Relaxed surfaces of RbNbO3 (C2/m)

Miller indices refer to the conventional cell with roughly a = 9.6 Å, b = 8.5 Å, c = 8.2 Å, beta = 94.8°. A slab's termination, or an adsorbate's site, needn't be the most stable one. Unless it was free, the lattice is the bulk crystal's, which may come from another functional.

A (001) slab (8 Nb, 24 O and 8 Rb atoms), relaxed in r2SCAN:
40
Lattice="6.4334 0 0 -0.7846 6.3854 0 0 0 32.1244" pbc="T T F"
Rb 3.305 4.639 8.619
O 5.305 0.757 8.75
Rb 0.325 5.312 10.13
O 2.89 1.15 10.282
O 4.811 3.268 10.275
Nb 4.848 1.309 10.38
O 4.098 5.792 11.186
O 0.261 1.461 11.252
O 2.17 3.715 11.527
Nb 1.992 1.718 11.975
Nb 4.168 4.072 12.057
O 3.987 2.113 12.456
O 5.89 4.322 12.834
O 1.277 6.371 12.856
Nb 1.327 4.498 13.617
O 1.389 2.538 13.712
O 3.29 4.62 13.747
Rb 5.664 0.629 13.911
O 0.917 4.851 15.333
Rb 2.082 1.2 16.005
Rb 4.691 4.19 16.119
O 5.857 0.539 16.791
Rb 1.109 4.762 18.214
O 3.483 0.77 18.377
O 5.384 2.852 18.412
Nb 5.447 0.892 18.507
O 0.883 1.068 19.29
O 4.712 5.405 19.269
O 2.787 3.277 19.669
Nb 2.606 1.318 20.068
Nb 4.781 3.672 20.15
O 4.604 1.676 20.597
O 0.079 3.93 20.873
O 1.891 5.984 20.938
Nb 1.925 4.081 21.744
O 1.962 2.123 21.849
O 3.883 4.241 21.842
Rb 0.015 0.078 21.994
O 1.469 4.634 23.374
Rb 3.469 0.751 23.506

A (001) slab with H added as an adsorbate (1 H, 8 Nb, 24 O and 8 Rb atoms, net moment 1 μB), relaxed in r2SCAN with the first 21 atoms held:
41
Lattice="6.4334 0 0 -0.7846 6.3854 0 0 0 32.1244" pbc="T T F"
Rb 3.305 4.639 7.369
O 5.305 0.757 7.5
Rb 0.325 5.312 8.88
O 2.89 1.15 9.032
O 4.811 3.268 9.025
Nb 4.848 1.309 9.13
O 4.098 5.792 9.936
O 0.261 1.461 10.002
O 2.17 3.715 10.277
Nb 1.992 1.718 10.725
Nb 4.168 4.072 10.807
O 3.987 2.113 11.206
O 5.89 4.322 11.584
O 1.277 6.371 11.606
Nb 1.327 4.498 12.367
O 1.389 2.538 12.462
O 3.29 4.62 12.497
Rb 5.664 0.629 12.661
O 0.917 4.851 14.083
Rb 2.082 1.2 14.755
Rb 4.691 4.19 14.869
O 5.864 0.509 15.575
Rb 1.101 4.767 16.993
O 3.428 0.802 17.182
O 5.33 2.898 17.162
Nb 5.447 0.84 17.298
O 0.838 1.066 18.106
O 4.64 5.404 18.064
O 2.705 3.332 18.598
Nb 4.679 3.616 18.781
Nb 2.588 1.24 18.899
O 4.569 1.645 19.368
O -0.078 3.853 19.746
O 1.822 5.881 19.742
Nb 1.677 3.992 20.522
Rb 6.378 0.113 20.728
O 1.969 2.039 20.69
O 3.853 4.269 20.812
H 4.296 3.702 21.451
O 1.309 4.515 22.196
Rb 3.362 0.487 22.337

A (001) slab with H added as an adsorbate (1 H, 8 Nb, 24 O and 8 Rb atoms, net moment 1 μB), relaxed in HSE06+D4 with the first 21 atoms held:
41
Lattice="6.4334 0 0 -0.7846 6.3854 0 0 0 32.1244" pbc="T T F"
Rb 3.305 4.639 7.369
O 5.305 0.757 7.5
Rb 0.325 5.312 8.88
O 2.89 1.15 9.032
O 4.811 3.268 9.025
Nb 4.848 1.309 9.13
O 4.098 5.792 9.936
O 0.261 1.461 10.002
O 2.17 3.715 10.277
Nb 1.992 1.718 10.725
Nb 4.168 4.072 10.807
O 3.987 2.113 11.206
O 5.89 4.322 11.584
O 1.277 6.371 11.606
Nb 1.327 4.498 12.367
O 1.389 2.538 12.462
O 3.29 4.62 12.497
Rb 5.664 0.629 12.661
O 0.917 4.851 14.083
Rb 2.082 1.2 14.755
Rb 4.691 4.19 14.869
O 5.873 0.5 15.586
Rb 1.116 4.723 16.955
O 5.319 2.897 17.148
O 3.411 0.767 17.175
Nb 5.456 0.833 17.295
O 0.862 1.053 18.124
O 4.645 5.373 18.081
O 2.717 3.299 18.563
Nb 4.674 3.613 18.741
Nb 2.598 1.199 18.845
O 4.567 1.635 19.324
O -0.061 3.832 19.709
O 1.838 5.86 19.719
Nb 1.677 3.951 20.461
Rb 6.37 0.111 20.697
O 1.979 2.042 20.658
O 3.853 4.248 20.752
H 4.264 3.677 21.402
O 1.338 4.464 22.129
Rb 3.322 0.457 22.299

A (001) slab (8 Nb, 24 O and 8 Rb atoms), relaxed in HSE06+D4 with the first 21 atoms held:
40
Lattice="6.4334 0 0 -0.7846 6.3854 0 0 0 32.1244" pbc="T T F"
Rb 3.305 4.639 7.369
O 5.305 0.757 7.5
Rb 0.325 5.312 8.88
O 2.89 1.15 9.032
O 4.811 3.268 9.025
Nb 4.848 1.309 9.13
O 4.098 5.792 9.936
O 0.261 1.461 10.002
O 2.17 3.715 10.277
Nb 1.992 1.718 10.725
Nb 4.168 4.072 10.807
O 3.987 2.113 11.206
O 5.89 4.322 11.584
O 1.277 6.371 11.606
Nb 1.327 4.498 12.367
O 1.389 2.538 12.462
O 3.29 4.62 12.497
Rb 5.664 0.629 12.661
O 0.917 4.851 14.083
Rb 2.082 1.2 14.755
Rb 4.691 4.19 14.869
O 5.869 0.524 15.533
Rb 1.143 4.722 16.912
O 3.514 0.739 17.089
O 5.406 2.819 17.121
Nb 5.469 0.867 17.235
O 0.912 1.045 17.991
O 4.74 5.376 17.974
O 2.817 3.241 18.35
Nb 2.629 1.289 18.754
Nb 4.806 3.646 18.835
O 4.622 1.652 19.284
O 0.096 3.899 19.552
O 1.908 5.961 19.614
Nb 1.949 4.052 20.397
O 1.987 2.103 20.515
O 3.897 4.211 20.501
Rb 0.031 0.052 20.68
O 1.509 4.588 22.021
Rb 3.462 0.729 22.181
